Relaxed structures from a DFT study of Fe on Zn's site in ZnO (P63mc)

They can include metastable forms and reference structures, such as a clean host or a free molecule. Learned potentials proposed many of the starting structures, and made any amorphous part.

A periodic cell (FeO150Zn149, charge +1, net moment 5 μB), relaxed in HSE06:
300
Lattice="16.2469 0 0 -8.1234 14.0702 0 0 0 15.663" pbc="T T T"
Zn -0.002 1.871 0
Zn 3.25 1.871 0
Zn -1.632 4.686 0.007
Zn 1.624 4.662 0.017
Zn 4.88 4.686 0.007
Zn -3.255 7.505 0
Zn -0.025 7.518 0.017
Zn 3.273 7.518 0.017
Zn 6.504 7.505 0
Zn -1.629 10.322 0
Zn 1.624 10.326 0.007
Zn 4.877 10.322 0
O 0.001 1.882 1.982
O 3.247 1.882 1.982
O 6.497 1.878 1.978
O 9.748 1.876 1.976
O 12.999 1.878 1.978
O -1.621 4.692 1.985
O 1.624 4.701 1.979
O 4.87 4.692 1.985
O 8.121 4.691 1.978
O 11.374 4.691 1.978
O -3.244 7.502 1.982
O 0.009 7.499 1.979
O 3.24 7.499 1.979
O 6.492 7.502 1.982
O 9.748 7.503 1.977
O -4.873 10.317 1.979
O -1.621 10.314 1.982
O 1.624 10.314 1.985
O 4.869 10.314 1.982
O 8.121 10.317 1.979
O -6.499 13.135 1.979
O -3.249 13.133 1.977
O 0 13.13 1.978
O 3.248 13.13 1.978
O 6.497 13.133 1.977
Zn 1.624 0.937 2.608
Zn 4.874 0.938 2.605
Zn 8.123 0.938 2.602
Zn 11.372 0.938 2.602
Zn 14.621 0.938 2.605
Zn -0.002 3.752 2.618
Zn 3.25 3.752 2.618
Zn 6.5 3.751 2.608
Zn 9.748 3.752 2.602
Zn 12.995 3.751 2.608
Zn -1.626 6.565 2.618
Zn 1.624 6.566 2.637
Zn 4.875 6.565 2.618
Zn 8.123 6.566 2.605
Zn 11.372 6.566 2.605
Zn -3.251 9.381 2.608
Zn 0 9.382 2.618
Zn 3.249 9.382 2.618
Zn 6.499 9.381 2.608
Zn 9.748 9.38 2.603
Zn -4.874 12.194 2.603
Zn -1.625 12.195 2.605
Zn 1.624 12.196 2.608
Zn 4.874 12.195 2.605
Zn 8.123 12.195 2.603
O 1.624 0.94 4.593
O 4.872 0.939 4.591
O 8.122 0.938 4.588
O 11.373 0.938 4.588
O 14.623 0.939 4.591
O 0.002 3.755 4.601
O 3.246 3.755 4.6
O 6.496 3.754 4.593
O 9.748 3.753 4.588
O 12.999 3.754 4.593
O -1.621 6.567 4.601
O 1.624 6.566 4.614
O 4.869 6.567 4.6
O 8.121 6.567 4.591
O 11.374 6.567 4.591
O -3.248 9.379 4.593
O 0.001 9.376 4.6
O 3.248 9.376 4.6
O 6.496 9.379 4.593
O 9.748 9.38 4.588
O -4.874 12.194 4.589
O -1.625 12.193 4.59
O 1.624 12.191 4.593
O 4.873 12.193 4.59
O 8.123 12.194 4.589
Zn -0.001 1.874 5.219
Zn 3.249 1.874 5.219
Zn 6.499 1.875 5.213
Zn 9.748 1.876 5.211
Zn 12.996 1.875 5.213
Zn -1.627 4.689 5.223
Zn 1.624 4.687 5.235
Zn 4.875 4.689 5.223
Zn 8.124 4.69 5.213
Zn 11.371 4.69 5.213
Zn -3.252 7.505 5.218
Zn -0.003 7.506 5.235
Zn 3.252 7.506 5.235
Zn 6.5 7.505 5.218
Zn 9.748 7.505 5.213
Zn -4.876 10.319 5.212
Zn -1.627 10.32 5.218
Zn 1.624 10.32 5.223
Zn 4.875 10.32 5.218
Zn 8.124 10.319 5.212
Zn -6.499 13.131 5.212
Zn -3.25 13.132 5.213
Zn -0.001 13.133 5.213
Zn 3.249 13.133 5.213
Zn 6.498 13.132 5.213
O -0.001 1.877 7.207
O 3.249 1.877 7.207
O 6.498 1.876 7.201
O 9.748 1.876 7.198
O 12.997 1.876 7.201
O -1.624 4.691 7.213
O 1.624 4.69 7.225
O 4.873 4.691 7.213
O 8.123 4.69 7.201
O 11.372 4.69 7.201
O -3.249 7.504 7.207
O -0.001 7.504 7.225
O 3.249 7.504 7.225
O 6.497 7.504 7.207
O 9.748 7.504 7.2
O -4.875 10.318 7.199
O -1.624 10.318 7.207
O 1.624 10.317 7.213
O 4.873 10.318 7.207
O 8.123 10.318 7.2
O -6.499 13.132 7.2
O -3.25 13.132 7.2
O -0.001 13.132 7.201
O 3.249 13.132 7.201
O 6.498 13.132 7.2
Zn 1.624 0.934 7.823
Zn 4.876 0.936 7.823
Zn 8.124 0.939 7.821
Zn 11.371 0.939 7.821
Zn 14.619 0.936 7.823
Zn -0.006 3.746 7.83
Zn 3.254 3.747 7.83
Zn 6.503 3.749 7.823
Zn 12.992 3.749 7.823
Zn 9.748 3.751 7.822
Zn -1.633 6.565 7.83
Zn 1.624 6.566 7.829
Zn 4.881 6.565 7.83
Zn 8.126 6.565 7.823
Zn 11.369 6.565 7.823
Zn -3.253 9.382 7.823
Zn -0.003 9.387 7.83
Zn 3.251 9.387 7.83
Zn 6.501 9.382 7.823
Zn 9.748 9.381 7.821
Zn -4.875 12.194 7.821
Zn -1.626 12.197 7.823
Zn 1.624 12.2 7.823
Zn 4.874 12.197 7.823
Zn 8.123 12.194 7.821
O 1.624 0.938 9.812
O 4.874 0.939 9.812
O 8.123 0.938 9.81
O 11.372 0.938 9.81
O 14.621 0.939 9.812
O 0.002 3.753 9.829
O 3.247 3.753 9.829
O 6.499 3.752 9.812
O 9.748 3.752 9.81
O 12.996 3.752 9.812
O -1.623 6.567 9.829
O 1.624 6.566 9.838
O 4.872 6.568 9.829
O 8.123 6.566 9.812
O 11.373 6.566 9.812
O -3.25 9.38 9.812
O -0.001 9.378 9.828
O 3.249 9.378 9.829
O 6.499 9.38 9.812
O 9.748 9.38 9.81
O -4.874 12.194 9.81
O -1.625 12.194 9.812
O 1.624 12.195 9.812
O 4.873 12.194 9.812
O 8.123 12.194 9.81
Zn -0.002 1.865 10.432
Zn 3.25 1.865 10.431
Zn 6.501 1.874 10.432
Zn 9.748 1.876 10.432
Zn 12.995 1.874 10.432
Zn -1.634 4.685 10.432
Zn 1.624 4.68 10.405
Zn 4.883 4.685 10.432
Zn 8.126 4.689 10.432
Zn 11.369 4.689 10.432
Zn -3.26 7.508 10.431
Zn -0.009 7.509 10.405
Zn 3.257 7.509 10.404
Zn 6.508 7.509 10.431
Zn 9.748 7.506 10.431
Zn -4.878 10.32 10.432
Zn -1.634 10.324 10.431
Zn 1.624 10.329 10.432
Zn 4.882 10.324 10.431
Zn 8.126 10.32 10.432
Zn -6.499 13.129 10.432
Zn -3.251 13.132 10.431
Zn -0.001 13.135 10.432
Zn 3.25 13.135 10.432
Zn 6.5 13.132 10.431
O 0.007 1.886 12.422
O 3.241 1.886 12.422
O 6.494 1.877 12.42
O 9.748 1.876 12.42
O 13.001 1.877 12.42
O -1.619 4.694 12.423
O 4.867 4.694 12.423
O 8.12 4.693 12.42
O 11.375 4.693 12.42
O -3.238 7.506 12.422
O 6.486 7.506 12.422
O 9.748 7.506 12.42
O -4.874 10.318 12.42
O -1.621 10.307 12.422
O 1.624 10.311 12.424
O 4.869 10.307 12.422
O 8.122 10.318 12.42
O -6.499 13.133 12.42
O -3.251 13.132 12.42
O -0.002 13.129 12.42
O 3.25 13.129 12.42
O 6.5 13.132 12.42
O 1.624 4.767 12.454
O 0.066 7.466 12.454
O 3.182 7.466 12.454
Zn 4.874 0.935 13.044
Zn 8.123 0.938 13.043
Zn 11.373 0.938 13.043
Zn 14.622 0.935 13.044
Zn 6.506 3.748 13.045
Zn 12.99 3.748 13.045
Zn 9.748 3.752 13.043
Fe 1.624 6.566 13.049
Zn 8.126 6.568 13.044
Zn 11.369 6.567 13.044
Zn 9.748 9.382 13.046
Zn -4.876 12.193 13.046
Zn -1.628 12.196 13.044
Zn 1.624 12.203 13.045
Zn 4.876 12.196 13.044
Zn 8.124 12.193 13.046
Zn 1.624 0.93 13.051
Zn -0.027 3.734 13.057
Zn 3.275 3.734 13.058
Zn -1.654 6.552 13.058
Zn 4.902 6.552 13.057
Zn -3.257 9.384 13.051
Zn -0.003 9.412 13.058
Zn 3.251 9.412 13.058
Zn 6.505 9.384 13.051
O 1.624 6.566 14.948
O 1.624 0.943 15.033
O 4.871 0.941 15.029
O 8.122 0.938 15.028
O 11.373 0.938 15.028
O 14.624 0.941 15.029
O 0.004 3.761 15.031
O 3.244 3.761 15.031
O 6.494 3.754 15.03
O 9.748 3.753 15.028
O 13.001 3.754 15.03
O -1.616 6.566 15.031
O 4.864 6.566 15.031
O 8.119 6.567 15.029
O 11.376 6.567 15.029
O -3.246 9.378 15.034
O 0.005 9.372 15.031
O 3.244 9.372 15.031
O 6.494 9.378 15.033
O 9.747 9.38 15.031
O -4.874 12.195 15.031
O -1.624 12.191 15.029
O 1.624 12.19 15.03
O 4.872 12.191 15.029
O 8.122 12.195 15.031
Zn 6.5 1.875 15.657
Zn 9.748 1.876 15.654
Zn 12.996 1.875 15.657
Zn 8.125 4.689 15.657
Zn 11.371 4.689 15.657
Zn 9.748 7.504 15.656
Zn -4.876 10.319 15.658
Zn 8.124 10.319 15.658
Zn -6.499 13.131 15.658
Zn -3.25 13.133 15.656
Zn -0.001 13.134 15.657
Zn 3.249 13.134 15.657
Zn 6.498 13.133 15.656

A periodic cell (FeO150Zn149, net moment 4 μB), relaxed in HSE06:
300
Lattice="16.2469 0 0 -8.1234 14.0702 0 0 0 15.663" pbc="T T T"
Zn 8.112 10.298 0.004
Zn 6.475 13.133 0.004
O 0 1.874 1.978
O 3.247 1.873 1.984
O 6.499 1.876 1.983
O 9.748 1.877 1.983
O 12.998 1.876 1.982
O -1.625 4.69 1.982
O 1.624 4.689 1.981
O 4.873 4.688 1.983
O 8.124 4.691 1.983
O 11.373 4.691 1.982
O -3.25 7.505 1.982
O -0.001 7.504 1.982
O 3.248 7.503 1.983
O 6.496 7.5 1.984
O 9.748 7.505 1.982
O -4.876 10.32 1.978
O -1.627 10.319 1.981
O 1.622 10.318 1.983
O 4.87 10.316 1.984
O 8.117 10.311 1.989
O -6.518 13.122 2.001
O -3.254 13.132 1.984
O -0.003 13.133 1.983
O 3.244 13.133 1.984
O 6.489 13.131 1.989
Zn 1.621 0.929 2.605
Zn 4.873 0.938 2.608
Zn 8.124 0.939 2.607
Zn 11.373 0.939 2.607
Zn 14.623 0.938 2.607
Zn 0 3.749 2.605
Zn 3.248 3.75 2.607
Zn 6.499 3.753 2.607
Zn 9.749 3.753 2.607
Zn 12.998 3.752 2.606
Zn -1.626 6.566 2.606
Zn 1.623 6.565 2.606
Zn 4.871 6.564 2.608
Zn 8.124 6.567 2.607
Zn 11.373 6.567 2.606
Zn -3.252 9.382 2.605
Zn -0.003 9.38 2.606
Zn 3.245 9.378 2.607
Zn 6.492 9.375 2.611
Zn 9.748 9.381 2.607
Zn -4.884 12.196 2.605
Zn -1.628 12.195 2.607
Zn 1.621 12.194 2.608
Zn 4.866 12.192 2.611
Zn 8.108 12.186 2.619
O 1.623 0.937 4.594
O 4.874 0.938 4.594
O 8.123 0.938 4.593
O 11.372 0.938 4.594
O 14.621 0.938 4.594
O -0.001 3.751 4.591
O 3.248 3.751 4.593
O 6.499 3.753 4.593
O 9.748 3.752 4.593
O 12.997 3.752 4.593
O -1.626 6.566 4.592
O 1.623 6.565 4.592
O 4.872 6.565 4.594
O 8.123 6.566 4.594
O 11.372 6.566 4.593
O -3.252 9.381 4.591
O -0.002 9.38 4.592
O 3.247 9.379 4.594
O 6.495 9.378 4.597
O 9.747 9.38 4.594
O -4.876 12.194 4.594
O -1.626 12.194 4.593
O 1.622 12.194 4.594
O 4.87 12.193 4.597
O 8.117 12.191 4.603
Zn 0 1.875 5.218
Zn 3.247 1.875 5.216
Zn 6.499 1.876 5.216
Zn 9.748 1.877 5.217
Zn 12.997 1.876 5.217
Zn -1.625 4.69 5.216
Zn 1.623 4.689 5.215
Zn 4.873 4.689 5.217
Zn 8.123 4.69 5.217
Zn 11.373 4.69 5.217
Zn -3.25 7.505 5.216
Zn -0.001 7.504 5.216
Zn 3.247 7.503 5.217
Zn 6.497 7.502 5.219
Zn 9.748 7.504 5.217
Zn -4.876 10.319 5.218
Zn -1.627 10.318 5.215
Zn 1.622 10.318 5.217
Zn 4.871 10.317 5.22
Zn 8.121 10.314 5.221
Zn -6.502 13.131 5.215
Zn -3.252 13.132 5.216
Zn -0.002 13.133 5.217
Zn 3.246 13.133 5.219
Zn 6.494 13.133 5.221
O -0.001 1.876 7.205
O 3.248 1.876 7.204
O 6.499 1.877 7.202
O 9.748 1.877 7.203
O 12.997 1.876 7.203
O -1.625 4.69 7.202
O 1.624 4.69 7.202
O 4.874 4.69 7.203
O 8.124 4.69 7.203
O 11.373 4.69 7.203
O -3.25 7.504 7.202
O -0.001 7.504 7.202
O 3.248 7.504 7.203
O 6.498 7.503 7.205
O 9.748 7.504 7.203
O -4.875 10.319 7.205
O -1.625 10.318 7.202
O 1.623 10.318 7.203
O 4.872 10.318 7.206
O 8.122 10.317 7.207
O -6.501 13.132 7.204
O -3.251 13.132 7.204
O -0.001 13.133 7.203
O 3.248 13.133 7.205
O 6.497 13.132 7.207
Zn 1.624 0.936 7.828
Zn 4.874 0.939 7.823
Zn 8.123 0.939 7.827
Zn 11.372 0.939 7.828
Zn 14.621 0.938 7.828
Zn -0.001 3.752 7.826
Zn 3.248 3.752 7.825
Zn 6.499 3.752 7.827
Zn 9.748 3.753 7.828
Zn 12.997 3.752 7.827
Zn -1.626 6.566 7.826
Zn 1.623 6.566 7.827
Zn 4.873 6.566 7.827
Zn 8.123 6.566 7.828
Zn 11.372 6.566 7.827
Zn -3.25 9.38 7.826
Zn -0.001 9.38 7.827
Zn 3.247 9.379 7.828
Zn 6.497 9.379 7.829
Zn 9.747 9.38 7.828
Zn -4.876 12.195 7.828
Zn -1.625 12.194 7.825
Zn 1.623 12.194 7.827
Zn 4.872 12.194 7.829
Zn 8.122 12.194 7.829
O 1.625 0.936 9.816
O 4.877 0.94 9.809
O 8.124 0.939 9.813
O 11.373 0.939 9.814
O 14.621 0.938 9.814
O 0 3.753 9.812
O 3.249 3.754 9.811
O 6.5 3.753 9.813
O 9.749 3.753 9.814
O 12.998 3.752 9.814
O -1.625 6.566 9.813
O 1.624 6.566 9.813
O 4.873 6.567 9.814
O 8.124 6.567 9.814
O 11.373 6.567 9.814
O -3.249 9.38 9.812
O -0.001 9.38 9.813
O 3.248 9.38 9.814
O 6.498 9.38 9.816
O 9.747 9.38 9.814
O -4.876 12.196 9.816
O -1.623 12.194 9.811
O 1.624 12.194 9.814
O 4.873 12.194 9.816
O 8.123 12.194 9.817
Zn -0.001 1.877 10.434
Zn 3.252 1.878 10.431
Zn 6.5 1.877 10.437
Zn 9.749 1.877 10.438
Zn 12.997 1.877 10.439
Zn -1.625 4.691 10.437
Zn 1.625 4.69 10.437
Zn 4.874 4.69 10.437
Zn 8.124 4.691 10.438
Zn 11.373 4.691 10.438
Zn -3.249 7.505 10.437
Zn -0.001 7.504 10.437
Zn 3.249 7.504 10.438
Zn 6.498 7.504 10.438
Zn 9.748 7.504 10.439
Zn -4.874 10.317 10.434
Zn -1.625 10.319 10.437
Zn 1.624 10.318 10.438
Zn 4.872 10.318 10.439
Zn 8.122 10.318 10.439
Zn -6.501 13.132 10.444
Zn -3.247 13.135 10.431
Zn 0 13.133 10.437
Zn 3.248 13.133 10.438
Zn 6.497 13.132 10.439
O -0.003 1.878 12.42
O 3.257 1.88 12.416
O 6.502 1.879 12.423
O 9.75 1.878 12.424
O 12.998 1.876 12.425
O -1.625 4.691 12.423
O 1.625 4.69 12.423
O 4.876 4.691 12.423
O 8.125 4.692 12.424
O 11.374 4.691 12.424
O -3.249 7.504 12.423
O 0 7.504 12.424
O 3.249 7.504 12.424
O 6.499 7.503 12.424
O 9.749 7.506 12.425
O -4.874 10.316 12.42
O -1.625 10.32 12.423
O 1.624 10.318 12.424
O 4.872 10.318 12.425
O 8.122 10.317 12.426
O -6.503 13.131 12.436
O -3.243 13.137 12.416
O 0.002 13.134 12.423
O 3.248 13.133 12.424
O 6.496 13.132 12.426
Zn 1.629 0.95 13.034
Zn 4.878 0.941 13.047
Zn 8.126 0.939 13.048
Zn 11.374 0.939 13.049
Zn 14.623 0.938 13.049
Zn 0 3.754 13.047
Zn 3.252 3.754 13.047
Zn 6.5 3.754 13.048
Zn 9.749 3.753 13.048
Zn 12.998 3.753 13.048
Zn -1.625 6.567 13.048
Zn 1.624 6.566 13.048
Zn 4.874 6.566 13.048
Zn 8.124 6.567 13.049
Zn 11.373 6.567 13.048
Zn -3.249 9.38 13.047
Zn -0.001 9.38 13.048
Zn 3.248 9.38 13.049
Zn 6.496 9.378 13.049
Zn 9.748 9.382 13.049
Zn -4.863 12.193 13.034
Zn -1.622 12.196 13.047
Zn 1.624 12.194 13.048
Zn 4.871 12.194 13.049
Zn 8.115 12.19 13.054
O 4.883 0.943 15.034
O 8.128 0.94 15.035
O 11.376 0.939 15.036
O 14.627 0.937 15.036
O 1.646 0.967 15.015
O 0 3.754 15.033
O 3.254 3.761 15.033
O 6.503 3.756 15.035
O 9.751 3.754 15.035
O 12.999 3.753 15.035
O -1.625 6.566 15.034
O 1.623 6.566 15.034
O 4.872 6.566 15.034
O 8.126 6.569 15.036
O 11.373 6.568 15.035
O -3.248 9.38 15.033
O -0.001 9.38 15.034
O 3.245 9.378 15.035
O 6.489 9.371 15.035
O 9.749 9.386 15.036
O -4.839 12.199 15.015
O -1.615 12.195 15.033
O 1.623 12.193 15.034
O 4.861 12.191 15.035
O 8.082 12.171 15.046
Fe -6.517 13.123 15.627
Zn 0.01 1.877 15.654
Zn 3.262 1.888 15.661
Zn 6.506 1.88 15.659
Zn 9.752 1.879 15.659
Zn 13.001 1.877 15.659
Zn -1.624 4.691 15.659
Zn 1.626 4.69 15.657
Zn 4.878 4.693 15.66
Zn 8.127 4.693 15.659
Zn 11.375 4.692 15.659
Zn -3.249 7.506 15.659
Zn -0.001 7.504 15.658
Zn 3.248 7.503 15.659
Zn 6.496 7.498 15.661
Zn 9.751 7.507 15.659
Zn -4.869 10.327 15.654
Zn -1.624 10.32 15.657
Zn 1.622 10.318 15.659
Zn 4.869 10.316 15.66
Zn -3.233 13.138 15.661
Zn 0.004 13.135 15.66
Zn 3.243 13.134 15.661

A periodic cell (FeO150Zn149, charge +1, net moment 5 μB), relaxed in DD-r2SCAN (23.1% exact exchange):
300
Lattice="16.1289 0 0 -8.0644 13.968 0 0 0 15.5288" pbc="T T T"
Zn -0.002 1.859 0.002
Zn 3.227 1.859 0.002
Zn 1.612 4.63 0.022
Zn -1.62 4.652 0.008
Zn 4.844 4.652 0.008
Zn -3.231 7.45 0.002
Zn -0.023 7.463 0.022
Zn 3.248 7.463 0.022
Zn 6.455 7.45 0.002
Zn -1.616 10.247 0.002
Zn 4.841 10.247 0.002
Zn 1.612 10.251 0.008
O 0.001 1.869 1.968
O 3.223 1.869 1.968
O 6.449 1.864 1.964
O 9.677 1.862 1.962
O 12.904 1.864 1.964
O -1.609 4.659 1.972
O 1.612 4.667 1.969
O 4.834 4.659 1.972
O 8.062 4.657 1.964
O 11.292 4.657 1.964
O -3.22 7.448 1.968
O 0.009 7.444 1.969
O 3.215 7.444 1.969
O 6.444 7.448 1.968
O 9.677 7.448 1.963
O -4.837 10.242 1.965
O -1.608 10.238 1.968
O 1.612 10.238 1.972
O 4.833 10.238 1.968
O 8.062 10.242 1.965
O -6.452 13.039 1.965
O -3.225 13.038 1.963
O 0 13.035 1.964
O 3.225 13.035 1.964
O 6.45 13.038 1.963
Zn 1.612 0.931 2.587
Zn 4.838 0.931 2.584
Zn 8.064 0.931 2.58
Zn 11.289 0.931 2.58
Zn 14.515 0.931 2.584
Zn -0.002 3.725 2.599
Zn 3.226 3.725 2.599
Zn 6.452 3.724 2.587
Zn 9.677 3.725 2.58
Zn 12.901 3.724 2.587
Zn -1.614 6.517 2.599
Zn 1.612 6.518 2.623
Zn 4.839 6.517 2.599
Zn 8.064 6.518 2.584
Zn 11.289 6.518 2.584
Zn -3.227 9.312 2.587
Zn 0 9.313 2.599
Zn 3.225 9.313 2.599
Zn 6.451 9.312 2.587
Zn 9.677 9.312 2.582
Zn -4.839 12.106 2.582
Zn -1.614 12.106 2.584
Zn 1.612 12.107 2.587
Zn 4.838 12.106 2.584
Zn 8.064 12.106 2.582
O 1.612 0.933 4.557
O 4.837 0.932 4.554
O 8.063 0.931 4.551
O 11.29 0.931 4.551
O 14.516 0.932 4.554
O 0.002 3.728 4.566
O 3.222 3.728 4.566
O 6.448 3.726 4.557
O 9.677 3.725 4.551
O 12.905 3.726 4.557
O -1.609 6.519 4.566
O 1.612 6.518 4.583
O 4.834 6.519 4.566
O 8.062 6.519 4.554
O 11.291 6.519 4.554
O -3.225 9.311 4.557
O 0.001 9.308 4.566
O 3.224 9.308 4.566
O 6.449 9.311 4.557
O 9.677 9.312 4.552
O -4.839 12.106 4.552
O -1.613 12.104 4.554
O 1.612 12.103 4.557
O 4.838 12.104 4.554
O 8.063 12.106 4.552
Zn -0.001 1.86 5.175
Zn 3.226 1.86 5.175
Zn 6.452 1.861 5.169
Zn 9.677 1.862 5.167
Zn 12.901 1.861 5.169
Zn -1.616 4.655 5.181
Zn 1.612 4.652 5.196
Zn 4.84 4.655 5.181
Zn 8.065 4.656 5.169
Zn 11.288 4.656 5.169
Zn -3.229 7.45 5.175
Zn -0.004 7.452 5.196
Zn 3.228 7.452 5.196
Zn 6.453 7.45 5.175
Zn 9.677 7.45 5.169
Zn -4.841 10.244 5.168
Zn -1.615 10.245 5.175
Zn 1.612 10.246 5.181
Zn 4.84 10.245 5.175
Zn 8.065 10.244 5.168
Zn -6.452 13.036 5.168
Zn -3.227 13.037 5.169
Zn -0.001 13.038 5.169
Zn 3.226 13.038 5.169
Zn 6.451 13.037 5.169
O -0.001 1.863 7.148
O 3.225 1.863 7.148
O 6.451 1.862 7.141
O 9.677 1.862 7.139
O 12.902 1.862 7.142
O 8.064 4.656 7.141
O 11.289 4.656 7.142
O -3.226 7.449 7.148
O 6.451 7.449 7.148
O 9.677 7.45 7.141
O -4.84 10.243 7.14
O -1.613 10.243 7.148
O 4.838 10.243 7.148
O 8.064 10.243 7.14
O -6.452 13.036 7.14
O -3.227 13.037 7.141
O -0.001 13.037 7.141
O 3.226 13.037 7.142
O 6.451 13.037 7.141
O -1.613 4.656 7.155
O 1.612 4.656 7.171
O 4.838 4.656 7.155
O -0.001 7.45 7.171
O 3.225 7.45 7.171
O 1.612 10.243 7.155
Zn 1.612 0.927 7.756
Zn 4.841 0.929 7.756
Zn 8.065 0.932 7.755
Zn 11.288 0.932 7.755
Zn 14.513 0.929 7.756
Zn -0.006 3.718 7.765
Zn 3.231 3.718 7.765
Zn 6.457 3.721 7.757
Zn 9.677 3.723 7.755
Zn 12.897 3.721 7.757
Zn -1.622 6.517 7.765
Zn 1.612 6.518 7.769
Zn 4.847 6.517 7.765
Zn 8.067 6.517 7.756
Zn 11.286 6.517 7.756
Zn -3.23 9.314 7.756
Zn -0.003 9.32 7.765
Zn 3.228 9.32 7.765
Zn 6.455 9.314 7.756
Zn 9.677 9.313 7.755
Zn -4.84 12.105 7.755
Zn -1.614 12.109 7.756
Zn 1.612 12.112 7.757
Zn 4.839 12.109 7.756
Zn 8.064 12.105 7.755
O 1.612 0.93 9.731
O 4.839 0.931 9.73
O 8.064 0.932 9.728
O 11.289 0.932 9.728
O 14.514 0.931 9.73
O 0 3.724 9.748
O 3.224 3.724 9.748
O 6.453 3.724 9.731
O 9.677 3.724 9.728
O 12.901 3.724 9.731
O -1.613 6.519 9.748
O 4.838 6.519 9.748
O 8.064 6.517 9.73
O 11.289 6.517 9.73
O -3.228 9.313 9.731
O -0.001 9.312 9.748
O 3.226 9.312 9.748
O 6.452 9.313 9.731
O 9.677 9.312 9.728
O -4.839 12.106 9.728
O -1.613 12.107 9.73
O 1.612 12.108 9.731
O 4.837 12.107 9.73
O 8.063 12.106 9.728
O 1.612 6.518 9.764
Zn -0.002 1.85 10.343
Zn 3.227 1.85 10.343
Zn 6.454 1.86 10.344
Zn 9.677 1.862 10.344
Zn 12.9 1.86 10.344
Zn 1.612 4.643 10.317
Zn -1.624 4.65 10.344
Zn 4.848 4.65 10.344
Zn 8.068 4.655 10.344
Zn 11.286 4.655 10.344
Zn -3.238 7.455 10.343
Zn -0.012 7.456 10.317
Zn 3.237 7.456 10.317
Zn 6.462 7.455 10.343
Zn 9.677 7.451 10.343
Zn -4.843 10.245 10.343
Zn 8.067 10.245 10.343
Zn -1.624 10.251 10.343
Zn 1.612 10.255 10.344
Zn 4.848 10.251 10.343
Zn -6.452 13.033 10.343
Zn -3.228 13.036 10.343
Zn -0.002 13.041 10.344
Zn 3.226 13.041 10.344
Zn 6.452 13.036 10.343
O 0.007 1.87 12.318
O 3.217 1.87 12.318
O 6.447 1.863 12.317
O 9.677 1.862 12.316
O 12.906 1.863 12.317
O -1.606 4.66 12.32
O 1.612 4.726 12.348
O 4.831 4.66 12.32
O 8.061 4.659 12.317
O 11.292 4.659 12.317
O 0.06 7.415 12.348
O 3.164 7.415 12.348
O -3.216 7.453 12.318
O 6.441 7.453 12.318
O 9.677 7.452 12.316
O -4.839 10.243 12.316
O -1.611 10.233 12.318
O 1.612 10.235 12.32
O 4.836 10.233 12.318
O 8.064 10.243 12.316
O -6.452 13.037 12.316
O -3.228 13.036 12.316
O -0.002 13.033 12.317
O 3.227 13.033 12.317
O 6.453 13.036 12.316
Zn 1.612 0.921 12.94
Zn 4.838 0.928 12.933
Zn 8.063 0.931 12.932
Zn 11.29 0.931 12.932
Zn 14.515 0.928 12.933
Zn -0.026 3.705 12.946
Zn 3.25 3.705 12.946
Zn 6.458 3.721 12.934
Zn 9.677 3.725 12.932
Zn 12.896 3.721 12.934
Zn -1.643 6.507 12.946
Fe 1.612 6.518 12.937
Zn 4.868 6.507 12.946
Zn 8.067 6.52 12.933
Zn 11.286 6.52 12.933
Zn -3.235 9.317 12.94
Zn -0.006 9.344 12.946
Zn 3.23 9.344 12.946
Zn 6.459 9.317 12.94
Zn 9.677 9.314 12.935
Zn -4.841 12.105 12.935
Zn -1.617 12.108 12.933
Zn 1.612 12.113 12.934
Zn 4.841 12.108 12.933
Zn 8.065 12.105 12.935
O 1.612 6.518 14.828
O 1.612 0.936 14.908
O 4.836 0.934 14.903
O 8.063 0.931 14.903
O 11.29 0.931 14.903
O 14.518 0.934 14.903
O 0.004 3.734 14.905
O 3.22 3.734 14.905
O 6.447 3.727 14.904
O 9.677 3.726 14.903
O 12.906 3.727 14.904
O -1.603 6.518 14.905
O 4.828 6.518 14.905
O 8.06 6.519 14.903
O 11.293 6.519 14.903
O -3.222 9.31 14.908
O 0.005 9.303 14.905
O 3.22 9.303 14.905
O 6.447 9.31 14.908
O 9.677 9.311 14.905
O -4.839 12.106 14.905
O -1.612 12.102 14.903
O 1.612 12.101 14.904
O 4.836 12.102 14.903
O 8.063 12.106 14.905
Zn 6.452 1.862 15.523
Zn 9.677 1.862 15.521
Zn 12.901 1.862 15.523
Zn 8.065 4.655 15.523
Zn 11.288 4.655 15.523
Zn 9.677 7.449 15.523
Zn -4.84 10.244 15.525
Zn 8.065 10.244 15.525
Zn -6.452 13.036 15.525
Zn -3.226 13.037 15.523
Zn -0.001 13.039 15.523
Zn 3.225 13.039 15.523
Zn 6.45 13.037 15.523
